Relaxed surfaces of RuSi (Pm-3m)

Miller indices refer to the conventional cell with roughly a = 2.9 Å. A slab's termination, or an adsorbate's site, needn't be the most stable one. Unless it was free, the lattice is the bulk crystal's, which may come from another functional.

A (100) slab (6 Ru and 6 Si atoms), relaxed in RPBE:
12
Lattice="4.1712 0 0 0 4.1712 0 0 0 23.2685" pbc="T T F"
Si 2.086 0 7.558
Ru 0 0 8.744
Ru 2.086 2.086 8.744
Si 0 2.086 9.98
Si 2.086 0 10.25
Ru 0 0 11.634
Ru 2.086 2.086 11.634
Si 0 2.086 13.019
Si 2.086 0 13.289
Ru 0 0 14.524
Ru 2.086 2.086 14.524
Si 0 2.086 15.711

A (100) slab with H added as an adsorbate (1 H, 24 Ru and 24 Si atoms), relaxed in RPBE with the first 28 atoms held:
49
Lattice="8.3425 0 0 0 8.3425 0 0 0 23.2685" pbc="T T F"
Si 2.086 0 6.308
Si 6.257 0 6.308
Si 2.086 4.171 6.308
Si 6.257 4.171 6.308
Ru 0 0 7.494
Ru 4.171 0 7.494
Ru 2.086 2.086 7.494
Ru 6.257 2.086 7.494
Ru 0 4.171 7.494
Ru 4.171 4.171 7.494
Ru 2.086 6.257 7.494
Ru 6.257 6.257 7.494
Si 0 2.086 8.73
Si 4.171 2.086 8.73
Si 0 6.257 8.73
Si 4.171 6.257 8.73
Si 2.086 0 9
Si 6.257 0 9
Si 2.086 4.171 9
Si 6.257 4.171 9
Ru 0 0 10.384
Ru 4.171 0 10.384
Ru 2.086 2.086 10.384
Ru 6.257 2.086 10.384
Ru 0 4.171 10.384
Ru 4.171 4.171 10.384
Ru 2.086 6.257 10.384
Ru 6.257 6.257 10.384
Si 0.001 2.086 11.8
Si 4.172 2.086 11.778
Si 0.001 6.257 11.778
Si 4.172 6.257 11.773
Si 2.079 0.008 12.037
Si 6.266 0.008 12.037
Si 2.079 4.164 12.037
Si 6.266 4.164 12.037
Ru 0.002 0.005 13.277
Ru 2.083 2.086 13.277
Ru 6.263 2.086 13.277
Ru 0.002 4.167 13.277
Ru 4.173 4.174 13.261
Ru 2.09 6.257 13.261
Ru 6.256 6.257 13.262
Ru 4.173 8.34 13.261
Si 4.173 2.086 14.456
Si 0.001 6.257 14.456
Si 4.172 6.257 14.457
Si 0.002 2.086 14.622
H 0.001 2.086 16.136

A (100) slab with H added as an adsorbate (1 H, 24 Ru and 24 Si atoms), relaxed in RPBE with the first 28 atoms held:
49
Lattice="8.3425 0 0 0 8.3425 0 0 0 23.2685" pbc="T T F"
Si 2.086 0 6.308
Si 6.257 0 6.308
Si 2.086 4.171 6.308
Si 6.257 4.171 6.308
Ru 0 0 7.494
Ru 4.171 0 7.494
Ru 2.086 2.086 7.494
Ru 6.257 2.086 7.494
Ru 0 4.171 7.494
Ru 4.171 4.171 7.494
Ru 2.086 6.257 7.494
Ru 6.257 6.257 7.494
Si 0 2.086 8.73
Si 4.171 2.086 8.73
Si 0 6.257 8.73
Si 4.171 6.257 8.73
Si 2.086 0 9
Si 6.257 0 9
Si 2.086 4.171 9
Si 6.257 4.171 9
Ru 0 0 10.384
Ru 4.171 0 10.384
Ru 2.086 2.086 10.384
Ru 6.257 2.086 10.384
Ru 0 4.171 10.384
Ru 4.171 4.171 10.384
Ru 2.086 6.257 10.384
Ru 6.257 6.257 10.384
Si 4.165 2.085 11.779
Si 8.34 2.088 11.784
Si 0 6.263 11.779
Si 4.172 6.256 11.779
Si 6.254 0.01 12.025
Si 2.076 4.174 12.025
Si 6.255 4.173 12.038
Si 2.093 8.336 12.005
Ru 0.021 0.003 13.318
Ru 4.174 0.005 13.26
Ru 2.082 2.064 13.318
Ru 6.25 2.082 13.274
Ru 0.003 4.178 13.274
Ru 4.157 4.165 13.267
Ru 2.08 6.254 13.26
Ru 6.263 6.271 13.267
H 1.26 0.825 14.37
Si 4.181 2.088 14.482
Si 8.263 2.165 14.525
Si 8.34 6.247 14.482
Si 4.169 6.259 14.453
